Relaxed point defects in NiMn3Mo2N6 (P-3m1)

Each is one defect in a periodic cell, named by the atoms that it adds and removes. Nearby atoms may have rearranged, and its site needn't be the most stable one. Unless it was free, the lattice is the bulk crystal's, which may come from another functional.

One N vacancy (Mn36Mo24N71Ni12, net moment 0.3 μB), relaxed in r2SCAN:
143
Lattice="0 -9.9992 0.0834 8.7603 14.9988 -0.1252 17.5207 19.8633 16.1161" pbc="T T T"
Ni 7.247 7.466 -0.06
Ni 5.913 9.861 -0.082
Ni 8.76 10.055 -0.08
Ni 4.425 -2.371 0.019
Ni 2.841 -0.091 0.006
Ni 0 -0.009 -0.001
Ni 1.514 2.467 -0.019
Ni 4.335 2.629 -0.022
Ni 2.847 4.862 -0.041
Ni 5.919 4.909 -0.036
N 8.76 9.988 1.738
N 10.208 12.488 1.707
N 4.391 -2.503 1.827
N 2.91 -0.027 1.82
N 5.848 -0.035 1.808
N 4.37 2.496 1.786
N 7.313 2.489 1.79
N 5.85 4.973 1.778
N 8.76 4.98 1.778
N 7.298 7.48 1.754
N 10.223 7.48 1.754
N 2.912 -5.034 1.85
Mo 7.301 9.159 2.948
Mo 10.22 9.159 2.948
Mo 8.76 11.66 2.931
Mo 11.679 11.661 2.903
Mo 10.219 14.155 2.913
Mo 11.682 16.657 2.882
Mo 4.38 -0.838 3.026
Mo 5.841 1.662 2.986
Mo 4.38 4.162 2.985
Mo 7.302 4.156 2.997
Mo 5.839 6.658 2.965
Mo 8.76 6.657 2.966
N 11.683 10.003 4.246
N 10.223 12.487 4.236
N 13.134 12.5 4.228
N 11.69 14.987 4.232
N 13.147 17.5 4.186
N 5.838 0.004 4.33
N 7.297 2.487 4.319
N 5.831 4.988 4.315
N 8.76 4.991 4.314
N 7.297 7.488 4.282
N 10.223 7.488 4.282
N 8.76 9.994 4.278
Mn 10.223 9.121 5.64
Mn 13.156 9.126 5.638
Mn 11.678 11.617 5.61
Mn 14.603 11.624 5.625
Mn 13.125 14.125 5.597
Mn 14.603 16.617 5.569
Mn 7.298 -0.879 5.724
Mn 8.76 1.609 5.709
Mn 7.308 4.119 5.698
Mn 10.213 4.119 5.698
Mn 8.76 6.62 5.668
Mn 11.678 6.625 5.666
N 11.715 8.265 6.826
N 10.218 10.739 6.841
N 13.15 10.739 6.828
N 11.665 13.241 6.808
N 14.566 13.264 6.784
N 13.131 15.738 6.787
N 16.063 15.738 6.799
N 14.616 18.241 6.766
N 16.081 20.746 6.782
N 8.76 3.233 6.891
N 10.2 5.747 6.907
N 8.76 8.215 6.887
Mn 16.057 22.409 7.943
Mn 17.521 24.893 7.941
Mn 10.213 12.411 8.034
Mn 13.133 12.411 8.036
Mn 14.597 14.904 8.014
Mn 13.148 17.411 7.995
Mn 16.067 17.411 7.993
Mn 14.613 19.91 7.98
Mn 8.76 4.902 8.087
Mn 11.668 4.911 8.106
Mn 10.224 7.41 8.068
Mn 11.684 9.905 8.056
N 16.086 14.031 9.245
N 13.131 14.076 9.247
N 14.589 16.572 9.212
N 17.521 16.572 9.214
N 16.092 19.122 9.19
N 10.189 4.123 9.315
N 11.616 6.573 9.319
N 10.195 9.031 9.287
N 13.15 9.076 9.289
N 11.692 11.572 9.254
N 14.665 11.572 9.277
Mn 18.982 25.69 10.344
Mn 13.137 15.701 10.446
Mn 16.059 15.69 10.427
Mn 14.604 18.199 10.412
Mn 17.521 18.198 10.393
Mn 16.067 20.708 10.4
Mn 18.974 20.708 10.4
Mn 17.521 23.2 10.396
Mn 11.673 8.202 10.497
Mn 13.144 10.701 10.488
Mn 11.677 13.199 10.454
Mn 14.608 13.202 10.455
N 17.521 19.872 11.734
N 18.961 22.327 11.73
N 20.441 24.828 11.741
N 13.148 12.322 11.849
N 16.08 12.328 11.813
N 14.6 14.829 11.824
N 17.521 14.82 11.822
N 16.056 17.339 11.787
N 18.986 17.339 11.787
N 20.447 19.831 11.788
N 13.133 7.322 11.891
N 14.595 9.832 11.871
Mo 14.606 13.165 13.144
Mo 16.062 15.668 13.128
Mo 18.979 15.668 13.128
Mo 17.521 18.173 13.089
Mo 20.44 18.166 13.11
Mo 18.979 20.668 13.085
Mo 21.899 20.664 13.116
Mo 20.435 23.164 13.06
Mo 21.903 25.664 13.074
Mo 14.601 8.167 13.193
Mo 16.062 10.669 13.169
Mo 17.521 13.167 13.167
N 21.908 27.365 14.245
N 23.378 29.829 14.224
N 17.521 14.855 14.349
N 16.073 17.351 14.315
N 18.968 17.351 14.315
N 17.521 19.842 14.293
N 20.425 19.835 14.311
N 18.987 22.338 14.281
N 21.894 22.366 14.287
N 20.424 24.83 14.265
N 23.377 24.835 14.269
N 16.054 12.339 14.365
Ni 24.865 32.362 16.008
Ni 18.937 17.363 16.133
